Relaxed structures from a DFT study of GaMe3 adsorbed on hydroxylated monoclinic HfO2(-111), with 2.3 terminal OH and 2.3 bridging OH per nm²

They can include metastable forms and reference structures, such as a clean host or a free molecule. Learned potentials proposed many of the starting structures, and made any amorphous part.

A slab (C3GaH21Hf36O78), relaxed in r2SCAN+rVV10 with the first 45 atoms held:
139
Lattice="11.8704 0 0 -4.9449 11.0328 0 0 0 32" pbc="T T F"
H 5.751 0.775 5.004
H 0.148 4.439 5
H 6.411 8.122 5.001
O 6.536 0.742 5.556
O 0.933 4.409 5.553
O 7.196 8.091 5.554
H 7.313 2.317 5.789
H 1.708 5.995 5.787
H -3.897 9.674 5.787
O 7.827 3.063 6.194
O 2.221 6.74 6.193
O -3.384 10.418 6.194
O 10.59 0.437 6.717
O 4.985 4.115 6.717
O -0.62 7.793 6.717
O 4.18 0.523 6.891
O -1.425 4.201 6.891
O 4.84 7.878 6.891
O 1.743 1.992 7.309
Hf 9.5 2.307 7.263
O 8.008 5.67 7.308
Hf 3.895 5.984 7.263
O 2.403 9.348 7.307
Hf -1.71 9.662 7.263
Hf 6.26 0.164 7.485
O 8.253 0.694 7.528
Hf 3.756 2.563 7.468
Hf 0.655 3.841 7.484
O 2.648 4.372 7.528
Hf -1.849 6.241 7.467
Hf 6.92 7.519 7.484
O -2.957 8.05 7.527
Hf 4.416 9.918 7.467
Hf 0.508 0.409 7.787
Hf 6.774 4.087 7.787
Hf 1.168 7.764 7.787
O 5.817 2.115 8.188
O 0.213 5.793 8.187
O 6.478 9.47 8.187
O -0.555 2.245 8.378
O 5.71 5.923 8.378
O 0.104 9.6 8.378
O 8.502 3.201 8.729
O 2.897 6.879 8.728
O -2.708 10.556 8.728
O 3.701 2.768 9.434
O -1.905 6.448 9.433
O 4.363 10.127 9.44
O 6.618 0.144 9.794
O 1.01 3.825 9.782
O 7.272 7.517 9.792
O 0.206 0.296 9.944
O 6.469 3.977 9.941
O 0.864 7.654 9.938
Hf 5.495 1.977 10.296
Hf -0.112 5.654 10.294
Hf 6.142 9.339 10.307
Hf -0.266 2.277 10.543
Hf 0.392 9.632 10.546
O 4.225 0.412 10.608
O -1.382 4.091 10.604
Hf 5.994 5.962 10.554
O 4.879 7.769 10.607
O 9.631 1.677 10.686
Hf 8.512 3.493 10.746
O 4.023 5.357 10.68
O -1.591 9.037 10.673
Hf -2.696 10.853 10.749
Hf 2.906 7.169 10.756
Hf 8.37 0.112 11.003
Hf 2.757 3.797 10.983
Hf -2.849 7.473 10.98
O 1.778 1.795 11.349
O 8.034 5.479 11.334
O 2.424 9.144 11.36
O 7.241 1.948 11.503
O 1.63 5.626 11.5
O -3.98 9.308 11.533
O 4.548 3 11.845
O -1.058 6.682 11.846
O 5.206 10.334 11.884
O -0.257 2.566 12.564
O 5.989 6.246 12.587
O 0.358 9.88 12.579
O 8.809 3.539 12.9
O 3.206 7.181 12.928
O -2.393 10.879 12.912
O 2.431 3.662 13.082
O -3.178 7.343 13.083
O 3.075 11.012 13.094
Hf 1.478 1.69 13.5
Hf 7.747 5.351 13.476
Hf 2.124 9.028 13.503
O 5.593 1.387 13.746
O -0.003 5.078 13.738
Hf 7.594 1.931 13.794
Hf 4.497 3.21 13.809
Hf 1.992 5.602 13.811
Hf -1.107 6.888 13.808
Hf -3.62 9.294 13.767
O 6.27 8.752 13.859
Hf 5.144 10.573 13.871
O 0.254 0.101 13.95
Hf -1.257 3.478 14.022
O 6.509 3.767 13.966
O 0.897 7.45 14.006
Hf -0.597 10.827 14.046
Hf 5.003 7.137 14.097
O 9.665 1.597 14.342
O 4.07 5.232 14.413
O -1.591 8.926 14.44
O 3.896 9.001 14.532
O 3.261 1.661 14.573
O -2.336 5.343 14.56
O 0.414 2.707 15.093
O 6.739 6.311 15.063
O 1.076 10.066 15.099
H 0.929 3.446 15.509
H 1.596 10.812 15.498
H 7.239 6.987 15.554
O 7.333 1.337 15.719
O 1.704 5.019 15.734
O -3.899 8.794 15.822
H 11.098 0.455 16.187
H 8.122 1.284 16.268
H 2.479 5.004 16.302
H -3.056 8.76 16.29
H 4.605 10.541 16.293
H 4.484 7.566 16.439
C 5.577 10.758 16.761
C 5.237 7.543 17.245
H 5.661 6.542 17.314
Ga 6.521 9.081 17.271
H 10.255 0.245 17.689
H 4.62 7.7 18.138
H -3.403 9.973 18.718
C 7.763 9.141 18.801
H -3.532 8.216 18.894
H 7.217 9.273 19.738

A slab (C3GaH21Hf36O78), relaxed in r2SCAN+rVV10 with the first 45 atoms held:
139
Lattice="11.8704 0 0 -4.9449 11.0328 0 0 0 32" pbc="T T F"
H 5.751 0.775 5.004
H 0.148 4.439 5
H 6.411 8.122 5.001
O 6.536 0.742 5.556
O 0.933 4.409 5.553
O 7.196 8.091 5.554
H 7.313 2.317 5.789
H 1.708 5.995 5.787
H -3.897 9.674 5.787
O 7.827 3.063 6.194
O 2.221 6.74 6.193
O -3.384 10.418 6.194
O 10.59 0.437 6.717
O 4.985 4.115 6.717
O -0.62 7.793 6.717
O 4.18 0.523 6.891
O -1.425 4.201 6.891
O 4.84 7.878 6.891
O 1.743 1.992 7.309
Hf 9.5 2.307 7.263
O 8.008 5.67 7.308
Hf 3.895 5.984 7.263
O 2.403 9.348 7.307
Hf -1.71 9.662 7.263
Hf 6.26 0.164 7.485
O 8.253 0.694 7.528
Hf 3.756 2.563 7.468
Hf 0.655 3.841 7.484
O 2.648 4.372 7.528
Hf -1.849 6.241 7.467
Hf 6.92 7.519 7.484
O -2.957 8.05 7.527
Hf 4.416 9.918 7.467
Hf 0.508 0.409 7.787
Hf 6.774 4.087 7.787
Hf 1.168 7.764 7.787
O 5.817 2.115 8.188
O 0.213 5.793 8.187
O 6.478 9.47 8.187
O -0.555 2.245 8.378
O 5.71 5.923 8.378
O 0.104 9.6 8.378
O 8.502 3.201 8.729
O 2.897 6.879 8.728
O -2.708 10.556 8.728
O 3.702 2.766 9.435
O -1.907 6.447 9.433
O 4.361 10.113 9.433
O 6.615 0.163 9.794
O 1.006 3.824 9.788
O 7.276 7.504 9.789
O 0.204 0.297 9.939
O 6.471 3.969 9.939
O 0.861 7.658 9.944
Hf 5.485 1.978 10.292
Hf -0.114 5.661 10.297
Hf 6.16 9.327 10.293
Hf -0.272 2.274 10.547
Hf 5.996 5.953 10.546
O 4.219 0.417 10.598
O -1.382 4.088 10.604
O 4.889 7.767 10.621
Hf 0.389 9.641 10.58
O 9.613 1.678 10.675
Hf 8.519 3.504 10.741
O 4.021 5.357 10.672
O -1.58 9.037 10.701
Hf 2.904 7.179 10.754
Hf -2.692 10.854 10.758
Hf 8.364 0.099 10.976
Hf 2.755 3.8 10.979
Hf -2.844 7.467 10.993
O 8.03 5.468 11.346
O 2.427 9.154 11.347
O 1.762 1.797 11.351
O 7.229 1.951 11.544
O 1.632 5.633 11.494
O -3.966 9.309 11.507
O 5.216 10.359 11.838
O 4.561 2.997 11.853
O -1.071 6.657 11.854
O -0.304 2.52 12.581
O 5.975 6.184 12.579
O 0.397 9.963 12.599
O 8.808 3.525 12.896
O 3.207 7.201 12.918
O -2.404 10.909 12.949
O 2.418 3.673 13.058
O -3.211 7.308 13.081
O 3.1 11.014 13.078
Hf 1.469 1.689 13.503
Hf 7.735 5.361 13.51
Hf 2.101 9.047 13.524
Hf 7.597 1.939 13.702
O 6.253 8.742 13.713
Hf 4.496 3.229 13.812
O -0.007 5.05 13.751
Hf 1.987 5.601 13.787
Hf -1.119 6.875 13.828
Hf -3.61 9.282 13.776
Hf 5.161 10.551 13.8
O 5.616 1.4 13.854
O 0.901 7.427 13.941
O 0.232 0.097 14.005
Hf -1.262 3.47 14.049
O 6.537 3.754 14.047
Hf 5.003 7.149 14.031
Hf -0.61 10.829 14.162
O -1.551 8.888 14.263
O 9.597 1.585 14.445
O 4.063 5.243 14.407
O 3.254 1.736 14.539
O -2.354 5.311 14.573
O 3.931 9.022 14.577
O 0.409 2.707 15.105
O 6.684 6.396 15.096
O 1.103 9.979 15.091
H 0.927 3.453 15.506
H 7.203 7.144 15.492
H 6.827 0.243 15.644
O 1.717 5.017 15.721
O -3.89 8.709 15.708
O 7.327 1.118 15.766
H -2.195 10.854 16.133
H 8.152 0.925 16.226
H 2.514 4.972 16.256
H -3.128 8.697 16.293
H 0.272 6.839 16.395
H -1.418 7.444 16.386
C -1.273 10.829 16.733
C -0.425 7.555 16.841
Ga 0.249 9.42 16.79
H 3.978 0.833 16.892
H -1.657 10.487 17.703
H 2.582 9.618 17.827
H -0.549 7.233 17.88
C 1.591 9.975 18.125
H 6.583 0.027 18.24
H 1.374 9.545 19.105

A slab (C3GaH21Hf36O78), relaxed in r2SCAN+rVV10 with the first 45 atoms held:
139
Lattice="11.8704 0 0 -4.9449 11.0328 0 0 0 32" pbc="T T F"
H 5.751 0.775 5.004
H 0.148 4.439 5
H 6.411 8.122 5.001
O 6.536 0.742 5.556
O 0.933 4.409 5.553
O 7.196 8.091 5.554
H 7.313 2.317 5.789
H 1.708 5.995 5.787
H -3.897 9.674 5.787
O 7.827 3.063 6.194
O 2.221 6.74 6.193
O -3.384 10.418 6.194
O 10.59 0.437 6.717
O 4.985 4.115 6.717
O -0.62 7.793 6.717
O 4.18 0.523 6.891
O -1.425 4.201 6.891
O 4.84 7.878 6.891
O 1.743 1.992 7.309
Hf 9.5 2.307 7.263
O 8.008 5.67 7.308
Hf 3.895 5.984 7.263
O 2.403 9.348 7.307
Hf -1.71 9.662 7.263
Hf 6.26 0.164 7.485
O 8.253 0.694 7.528
Hf 3.756 2.563 7.468
Hf 0.655 3.841 7.484
O 2.648 4.372 7.528
Hf -1.849 6.241 7.467
Hf 6.92 7.519 7.484
O -2.957 8.05 7.527
Hf 4.416 9.918 7.467
Hf 0.508 0.409 7.787
Hf 6.774 4.087 7.787
Hf 1.168 7.764 7.787
O 5.817 2.115 8.188
O 0.213 5.793 8.187
O 6.478 9.47 8.187
O -0.555 2.245 8.378
O 5.71 5.923 8.378
O 0.104 9.6 8.378
O 8.502 3.201 8.729
O 2.897 6.879 8.728
O -2.708 10.556 8.728
O 3.702 2.773 9.441
O -1.904 6.446 9.433
O 4.361 10.126 9.433
O 6.611 0.162 9.792
O 1.013 3.822 9.794
O 7.276 7.503 9.782
O 0.203 0.299 9.938
O 6.472 3.974 9.944
O 0.864 7.655 9.941
Hf 5.482 1.984 10.308
Hf -0.11 5.655 10.296
Hf 6.154 9.331 10.294
Hf -0.268 2.277 10.546
Hf 6 5.955 10.543
O 4.219 0.414 10.607
O -1.38 4.09 10.608
O 4.884 7.769 10.603
Hf 0.389 9.64 10.554
O 9.619 1.683 10.673
Hf 8.515 3.498 10.75
O 4.026 5.355 10.686
Hf 2.907 7.171 10.745
O -1.582 9.035 10.681
Hf -2.699 10.846 10.756
Hf 8.361 0.118 10.98
Hf 2.765 3.79 11.004
Hf -2.848 7.474 10.983
O 8.043 5.473 11.349
O 2.429 9.157 11.334
O 1.764 1.789 11.36
O 7.231 1.953 11.533
O 1.636 5.626 11.503
O -3.975 9.304 11.5
O -1.057 6.677 11.845
O 5.207 10.36 11.846
O 4.546 2.979 11.885
O -0.301 2.526 12.579
O 6.009 6.245 12.564
O 0.384 9.925 12.587
O 8.818 3.525 12.912
O 3.204 7.218 12.9
O -2.398 10.859 12.927
O 2.415 3.657 13.095
O -3.174 7.341 13.082
O 3.087 11.021 13.083
Hf 1.464 1.674 13.503
Hf 7.743 5.368 13.5
Hf 2.142 9.029 13.476
O -0.012 5.065 13.747
O 6.263 8.756 13.738
Hf 7.591 1.94 13.767
Hf 1.989 5.609 13.794
Hf -1.108 6.888 13.809
Hf -3.613 9.28 13.811
Hf 5.159 10.566 13.808
O 5.61 1.397 13.861
Hf 4.484 3.219 13.872
O 6.52 3.78 13.949
O 0.237 0.096 14.006
Hf -1.256 3.472 14.046
Hf 5.009 7.156 14.022
O 0.904 7.445 13.966
Hf -0.602 10.815 14.096
O 4.061 5.276 14.341
O 9.62 1.571 14.439
O -1.535 8.911 14.413
O 3.236 1.645 14.533
O -2.344 5.339 14.573
O 3.93 9.021 14.56
O 0.417 2.711 15.099
O 6.679 6.385 15.093
O 1.133 9.99 15.064
H 0.937 3.458 15.498
H 7.194 7.125 15.509
H 1.632 10.663 15.557
O 1.729 5.015 15.719
O 7.969 8.696 15.734
O 7.316 1.446 15.824
H 5.489 4.135 16.181
H 8.16 1.412 16.288
H 3.947 3.178 16.291
H 2.518 4.961 16.267
H -3.127 8.681 16.302
H 3.841 0.22 16.45
C 4.917 3.405 16.759
C 4.592 0.194 17.259
Ga 5.87 1.736 17.279
H 0.073 10.227 17.323
H 4.646 3.93 17.682
H 3.975 0.347 18.152
H 7.815 2.655 18.712
C 7.119 1.816 18.802
H 7.705 0.898 18.897
H 6.578 1.947 19.742

A slab (C3GaH21Hf36O78), relaxed in r2SCAN+rVV10 with the first 45 atoms held:
139
Lattice="11.8704 0 0 -4.9449 11.0328 0 0 0 32" pbc="T T F"
H 5.751 0.775 5.004
H 0.148 4.439 5
H 6.411 8.122 5.001
O 6.536 0.742 5.556
O 0.933 4.409 5.553
O 7.196 8.091 5.554
H 7.313 2.317 5.789
H 1.708 5.995 5.787
H -3.897 9.674 5.787
O 7.827 3.063 6.194
O 2.221 6.74 6.193
O -3.384 10.418 6.194
O 10.59 0.437 6.717
O 4.985 4.115 6.717
O -0.62 7.793 6.717
O 4.18 0.523 6.891
O -1.425 4.201 6.891
O 4.84 7.878 6.891
O 1.743 1.992 7.309
Hf 9.5 2.307 7.263
O 8.008 5.67 7.308
Hf 3.895 5.984 7.263
O 2.403 9.348 7.307
Hf -1.71 9.662 7.263
Hf 6.26 0.164 7.485
O 8.253 0.694 7.528
Hf 3.756 2.563 7.468
Hf 0.655 3.841 7.484
O 2.648 4.372 7.528
Hf -1.849 6.241 7.467
Hf 6.92 7.519 7.484
O -2.957 8.05 7.527
Hf 4.416 9.918 7.467
Hf 0.508 0.409 7.787
Hf 6.774 4.087 7.787
Hf 1.168 7.764 7.787
O 5.817 2.115 8.188
O 0.213 5.793 8.187
O 6.478 9.47 8.187
O -0.555 2.245 8.378
O 5.71 5.923 8.378
O 0.104 9.6 8.378
O 8.502 3.201 8.729
O 2.897 6.879 8.728
O -2.708 10.556 8.728
O 3.7 2.765 9.433
O -1.906 6.446 9.44
O 4.36 10.122 9.432
O 6.615 0.152 9.787
O 1.003 3.83 9.79
O 7.278 7.501 9.79
O 0.203 0.298 9.942
O 6.469 3.976 9.935
O 0.864 7.652 9.941
Hf 5.493 1.979 10.295
Hf -0.121 5.66 10.308
Hf 6.155 9.33 10.293
Hf 5.994 5.955 10.533
Hf 0.393 9.633 10.543
O 4.225 0.414 10.611
Hf -0.269 2.281 10.567
O -1.381 4.09 10.617
O 4.882 7.768 10.611
O 9.628 1.682 10.683
O 4.013 5.359 10.666
O -1.58 9.032 10.679
Hf -2.698 10.848 10.747
Hf 8.52 3.493 10.755
Hf 2.903 7.171 10.751
Hf 8.362 0.118 10.981
Hf 2.752 3.797 10.977
Hf -2.838 7.468 10.999
O 1.767 1.796 11.341
O 2.434 9.149 11.346
O 8.028 5.466 11.352
O 7.245 1.96 11.507
O 1.621 5.624 11.515
O -3.969 9.3 11.504
O 4.548 3.007 11.84
O 5.209 10.358 11.837
O -1.056 6.67 11.883
O -0.286 2.544 12.608
O 5.968 6.201 12.562
O 0.389 9.901 12.568
O 3.191 7.199 12.913
O -2.401 10.879 12.907
O 8.832 3.546 12.958
O 2.422 3.658 13.071
O -3.18 7.325 13.095
O 3.081 11.009 13.076
Hf 1.478 1.672 13.488
Hf 7.693 5.357 13.481
Hf 2.133 9.041 13.497
O 5.608 1.395 13.727
O 6.253 8.735 13.716
Hf 7.6 1.926 13.799
Hf 4.492 3.21 13.801
O -0.053 5.074 13.838
Hf 1.975 5.592 13.796
Hf -3.622 9.282 13.794
Hf 5.157 10.553 13.799
Hf -1.11 6.919 13.872
O 0.245 0.082 13.989
O 6.501 3.771 13.991
Hf 4.991 7.15 14.026
O 0.905 7.452 13.958
Hf -0.594 10.835 14.026
Hf -1.248 3.436 14.145
O 9.67 1.525 14.386
O 4.052 5.245 14.386
O -1.548 8.945 14.382
O 3.279 1.659 14.556
O 3.921 9.012 14.568
O 9.437 5.362 14.651
O 0.521 2.675 15.067
O 6.658 6.394 15.067
O 1.078 10.066 15.091
H 1.015 3.421 15.495
H 7.176 7.138 15.477
H 1.591 10.807 15.503
O 7.304 1.369 15.729
O 1.748 4.996 15.731
O 7.955 8.672 15.712
H 0.087 6.895 16.118
H 2.562 4.963 16.241
H 8.074 1.339 16.304
H -3.148 8.61 16.286
H 10.182 2.635 16.383
Ga -2.159 5.425 16.655
C -0.786 6.872 16.78
H -1.179 7.886 16.865
C -1.499 3.537 16.982
H -0.45 3.498 17.27
H 7.267 5.003 17.336
H 7.652 6.701 17.632
C 8.049 5.687 17.668
H -0.327 6.636 17.748
H 9.77 3.341 17.877
H 8.277 5.455 18.713
